Relaxed structures: Ba5Ag3

In Ba5Ag3, one Ag atom in 12 (10-fold site) was replaced by Mg, Cu or In. All runs used one cell of 32 atoms, in which the atoms and the lattice relaxed.

Ba5Ag3 (Fmmm), relaxed in PBEsol:
{"group": "Fmmm", "cell": {"a": 12.233, "b": 12.243, "c": 16.389}, "sites": [["Ag", "8f", 0.25, 0.25, 0.25], ["Ag", "8g", 0.117, 0, 0], ["Ag", "8h", 0, 0.1171, 0.5], ["Ba", "8e", 0.25, 0.25, 0], ["Ba", "16m", 0, 0.1712, 0.1426], ["Ba", "16n", 0.1713, 0, 0.3576]]}

Mg substituting for Ag (10-fold site) in Ba5Ag3 (Fmmm), 1 in 12, relaxed in PBEsol:
{"group": "C222", "cell": {"a": 12.361, "b": 16.369, "c": 12.347}, "sites": [["Ag", "2a", 0, 0, 0], ["Ag", "2c", 0, 0.5, 0.5], ["Ag", "2d", 0, 0, 0.5], ["Ag", "4k", 0.25, 0.25, 0.6307], ["Ag", "4k", 0.25, 0.25, 0.865], ["Ag", "8l", 0.1328, 0.2509, 0.2507], ["Ba", "4g", 0, 0.2621, 0], ["Ba", "4h", 0, 0.2415, 0.5], ["Ba", "8l", 0.0791, 0.1086, 0.7535], ["Ba", "8l", 0.0806, 0.3906, 0.7385], ["Ba", "8l", 0.2377, 0.11, 0.0793], ["Ba", "8l", 0.2472, 0.3918, 0.4199], ["Mg", "2b", 0, 0.5, 0]]}

Mg substituting for Ag (10-fold site) in Ba5Ag3 (Fmmm), 1 in 12, relaxed in r2SCAN:
{"group": "C222", "cell": {"a": 12.611, "b": 16.97, "c": 12.596}, "sites": [["Ag", "2a", 0, 0, 0], ["Ag", "2c", 0, 0.5, 0.5], ["Ag", "2d", 0, 0, 0.5], ["Ag", "4k", 0.25, 0.25, 0.6325], ["Ag", "4k", 0.25, 0.25, 0.863], ["Ag", "8l", 0.1348, 0.2507, 0.2509], ["Ba", "4g", 0, 0.2644, 0], ["Ba", "4h", 0, 0.2411, 0.5], ["Ba", "8l", 0.078, 0.1086, 0.7539], ["Ba", "8l", 0.0797, 0.3908, 0.7384], ["Ba", "8l", 0.2373, 0.1098, 0.0782], ["Ba", "8l", 0.2472, 0.3918, 0.4208], ["Mg", "2b", 0, 0.5, 0]]}

Mg substituting for Ag (10-fold site) in Ba5Ag3 (Fmmm), 1 in 12, relaxed in HSE06:
{"group": "C222", "cell": {"a": 12.801, "b": 17.178, "c": 12.785}, "sites": [["Ag", "2a", 0, 0, 0], ["Ag", "2c", 0, 0.5, 0.5], ["Ag", "2d", 0, 0, 0.5], ["Ag", "4k", 0.25, 0.25, 0.6319], ["Ag", "4k", 0.25, 0.25, 0.8644], ["Ag", "8l", 0.1335, 0.2508, 0.2509], ["Ba", "4g", 0, 0.2615, 0], ["Ba", "4h", 0, 0.2444, 0.5], ["Ba", "8l", 0.0788, 0.1088, 0.7527], ["Ba", "8l", 0.0809, 0.3912, 0.7413], ["Ba", "8l", 0.2398, 0.1095, 0.0793], ["Ba", "8l", 0.2486, 0.3917, 0.42], ["Mg", "2b", 0, 0.5, 0]]}

Mg substituting for Ag (10-fold site) in Ba5Ag3 (Fmmm), 1 in 12, relaxed in HSE12s:
{"group": "C222", "cell": {"a": 12.852, "b": 17.216, "c": 12.835}, "sites": [["Ag", "2a", 0, 0, 0], ["Ag", "2c", 0, 0.5, 0.5], ["Ag", "2d", 0, 0, 0.5], ["Ag", "4k", 0.25, 0.25, 0.6318], ["Ag", "4k", 0.25, 0.25, 0.8648], ["Ag", "8l", 0.1333, 0.2509, 0.2508], ["Ba", "4g", 0, 0.2613, 0], ["Ba", "4h", 0, 0.2451, 0.5], ["Ba", "8l", 0.0789, 0.1088, 0.7525], ["Ba", "8l", 0.0813, 0.3916, 0.7419], ["Ba", "8l", 0.2402, 0.1092, 0.0797], ["Ba", "8l", 0.2489, 0.3918, 0.4197], ["Mg", "2b", 0, 0.5, 0]]}

Cu substituting for Ag (10-fold site) in Ba5Ag3 (Fmmm), 1 in 12, relaxed in PBEsol:
{"group": "C222", "cell": {"a": 12.204, "b": 16.394, "c": 12.196}, "sites": [["Ag", "2a", 0, 0, 0], ["Ag", "2c", 0, 0.5, 0.5], ["Ag", "2d", 0, 0, 0.5], ["Ag", "4k", 0.25, 0.25, 0.6335], ["Ag", "4k", 0.25, 0.25, 0.8673], ["Ag", "8l", 0.133, 0.2488, 0.2496], ["Ba", "4g", 0, 0.2419, 0], ["Ba", "4h", 0, 0.2526, 0.5], ["Ba", "8l", 0.0773, 0.3925, 0.7547], ["Ba", "8l", 0.0797, 0.1064, 0.7479], ["Ba", "8l", 0.2436, 0.3932, 0.0779], ["Ba", "8l", 0.2495, 0.1075, 0.4214], ["Cu", "2b", 0, 0.5, 0]]}

Cu substituting for Ag (10-fold site) in Ba5Ag3 (Fmmm), 1 in 12, relaxed in r2SCAN:
{"group": "C222", "cell": {"a": 12.45, "b": 17.013, "c": 12.435}, "sites": [["Ag", "2a", 0, 0, 0], ["Ag", "2c", 0, 0.5, 0.5], ["Ag", "2d", 0, 0, 0.5], ["Ag", "4k", 0.25, 0.25, 0.6353], ["Ag", "4k", 0.25, 0.25, 0.8653], ["Ag", "8l", 0.135, 0.2489, 0.2497], ["Ba", "4g", 0, 0.2431, 0], ["Ba", "4h", 0, 0.2518, 0.5], ["Ba", "8l", 0.0762, 0.3925, 0.7542], ["Ba", "8l", 0.0784, 0.1064, 0.7483], ["Ba", "8l", 0.2442, 0.3932, 0.0768], ["Ba", "8l", 0.2498, 0.1074, 0.4225], ["Cu", "2b", 0, 0.5, 0]]}

Cu substituting for Ag (10-fold site) in Ba5Ag3 (Fmmm), 1 in 12, relaxed in HSE06:
{"group": "C222", "cell": {"a": 12.682, "b": 17.195, "c": 12.666}, "sites": [["Ag", "2a", 0, 0, 0], ["Ag", "2c", 0, 0.5, 0.5], ["Ag", "2d", 0, 0, 0.5], ["Ag", "4k", 0.25, 0.25, 0.634], ["Ag", "4k", 0.25, 0.25, 0.8665], ["Ag", "8l", 0.1336, 0.2494, 0.2497], ["Ba", "4g", 0, 0.2455, 0], ["Ba", "4h", 0, 0.2512, 0.5], ["Ba", "8l", 0.0782, 0.3922, 0.7527], ["Ba", "8l", 0.0797, 0.1071, 0.7489], ["Ba", "8l", 0.2463, 0.3926, 0.0786], ["Ba", "8l", 0.2499, 0.1078, 0.421], ["Cu", "2b", 0, 0.5, 0]]}

Cu substituting for Ag (10-fold site) in Ba5Ag3 (Fmmm), 1 in 12, relaxed in HSE12s:
{"group": "C222", "cell": {"a": 12.74, "b": 17.236, "c": 12.725}, "sites": [["Ag", "2a", 0, 0, 0], ["Ag", "2c", 0, 0.5, 0.5], ["Ag", "2d", 0, 0, 0.5], ["Ag", "4k", 0.25, 0.25, 0.6337], ["Ag", "4k", 0.25, 0.25, 0.8668], ["Ag", "8l", 0.1333, 0.2494, 0.2497], ["Ba", "4g", 0, 0.2461, 0], ["Ba", "4h", 0, 0.2507, 0.5], ["Ba", "8l", 0.0787, 0.3923, 0.7521], ["Ba", "8l", 0.08, 0.1071, 0.7491], ["Ba", "8l", 0.247, 0.3926, 0.0791], ["Ba", "8l", 0.25, 0.3923, 0.4205], ["Cu", "2b", 0, 0.5, 0]]}

In substituting for Ag (10-fold site) in Ba5Ag3 (Fmmm), 1 in 12, relaxed in PBEsol:
{"group": "C222", "cell": {"a": 12.36, "b": 16.202, "c": 12.332}, "sites": [["Ag", "2a", 0, 0, 0], ["Ag", "2c", 0, 0.5, 0.5], ["Ag", "2d", 0, 0, 0.5], ["Ag", "4k", 0.25, 0.25, 0.632], ["Ag", "4k", 0.25, 0.25, 0.8654], ["Ag", "8l", 0.1334, 0.2527, 0.2507], ["Ba", "4g", 0, 0.2682, 0], ["Ba", "4h", 0, 0.2489, 0.5], ["Ba", "8l", 0.0759, 0.1105, 0.7531], ["Ba", "8l", 0.0825, 0.395, 0.7441], ["Ba", "8l", 0.2405, 0.108, 0.0783], ["Ba", "8l", 0.2487, 0.1082, 0.4209], ["In", "2b", 0, 0.5, 0]]}

In substituting for Ag (10-fold site) in Ba5Ag3 (Fmmm), 1 in 12, relaxed in r2SCAN:
{"group": "C222", "cell": {"a": 12.616, "b": 16.763, "c": 12.579}, "sites": [["Ag", "2a", 0, 0, 0], ["Ag", "2c", 0, 0.5, 0.5], ["Ag", "2d", 0, 0, 0.5], ["Ag", "4k", 0.25, 0.25, 0.6346], ["Ag", "4k", 0.25, 0.25, 0.864], ["Ag", "8l", 0.1355, 0.2528, 0.251], ["Ba", "4g", 0, 0.2708, 0], ["Ba", "4h", 0, 0.2496, 0.5], ["Ba", "8l", 0.0736, 0.111, 0.7539], ["Ba", "8l", 0.0822, 0.3959, 0.7446], ["Ba", "8l", 0.2406, 0.1076, 0.0775], ["Ba", "8l", 0.2484, 0.1084, 0.4228], ["In", "2b", 0, 0.5, 0]]}

In substituting for Ag (10-fold site) in Ba5Ag3 (Fmmm), 1 in 12, relaxed in HSE06:
{"group": "C222", "cell": {"a": 12.805, "b": 16.945, "c": 12.787}, "sites": [["Ag", "2a", 0, 0, 0], ["Ag", "2c", 0, 0.5, 0.5], ["Ag", "2d", 0, 0, 0.5], ["Ag", "4k", 0.25, 0.25, 0.6338], ["Ag", "4k", 0.25, 0.25, 0.865], ["Ag", "8l", 0.1343, 0.2522, 0.2509], ["Ba", "4g", 0, 0.2674, 0], ["Ba", "4h", 0, 0.2505, 0.5], ["Ba", "8l", 0.0758, 0.1106, 0.7529], ["Ba", "8l", 0.0824, 0.3956, 0.7471], ["Ba", "8l", 0.2429, 0.1072, 0.0787], ["Ba", "8l", 0.2481, 0.1086, 0.4214], ["In", "2b", 0, 0.5, 0]]}

In substituting for Ag (10-fold site) in Ba5Ag3 (Fmmm), 1 in 12, relaxed in HSE12s:
{"group": "C222", "cell": {"a": 12.854, "b": 16.985, "c": 12.832}, "sites": [["Ag", "2a", 0, 0, 0], ["Ag", "2c", 0, 0.5, 0.5], ["Ag", "2d", 0, 0, 0.5], ["Ag", "4k", 0.25, 0.25, 0.6336], ["Ag", "4k", 0.25, 0.25, 0.8654], ["Ag", "8l", 0.134, 0.2523, 0.2507], ["Ba", "4g", 0, 0.2671, 0], ["Ba", "4h", 0, 0.251, 0.5], ["Ba", "8l", 0.0761, 0.1105, 0.7527], ["Ba", "8l", 0.0828, 0.3958, 0.7475], ["Ba", "8l", 0.2432, 0.107, 0.079], ["Ba", "8l", 0.2478, 0.1085, 0.421], ["In", "2b", 0, 0.5, 0]]}
